Relaxed crystal structures

Zr4Al2S (C2/m), relaxed in r2SCAN:
{"group": "C2/m", "cell": {"a": 11.359, "b": 3.685, "c": 8.109, "beta": 124.29}, "sites": [["Zr", "4i", 0.102, 0, 0.3718], ["Zr", "4i", 0.3322, 0, 0.936], ["Al", "4i", 0.3783, 0, 0.3344], ["S", "2a", 0, 0, 0]]}

Zr4Al2S (I-42d), relaxed in r2SCAN:
{"group": "I-42d", "cell": {"a": 8.109, "c": 8.389}, "sites": [["Zr", "16e", 0.9298, 0.1966, 0.2981], ["Al", "8d", 0.6093, 0.25, 0.125], ["S", "4a", 0, 0, 0]]}

HfZr5Si4 (Amm2), relaxed in r2SCAN:
{"group": "Amm2", "cell": {"a": 3.694, "b": 10.04, "c": 10.02}, "sites": [["Hf", "2a", 0, 0, 0], ["Zr", "2a", 0, 0, 0.3473], ["Zr", "4d", 0, 0.1741, 0.6741], ["Zr", "4e", 0.5, 0.25, 0.4236], ["Si", "2b", 0.5, 0, 0.5521], ["Si", "2b", 0.5, 0, 0.7974], ["Si", "4e", 0.5, 0.1216, 0.1726]]}
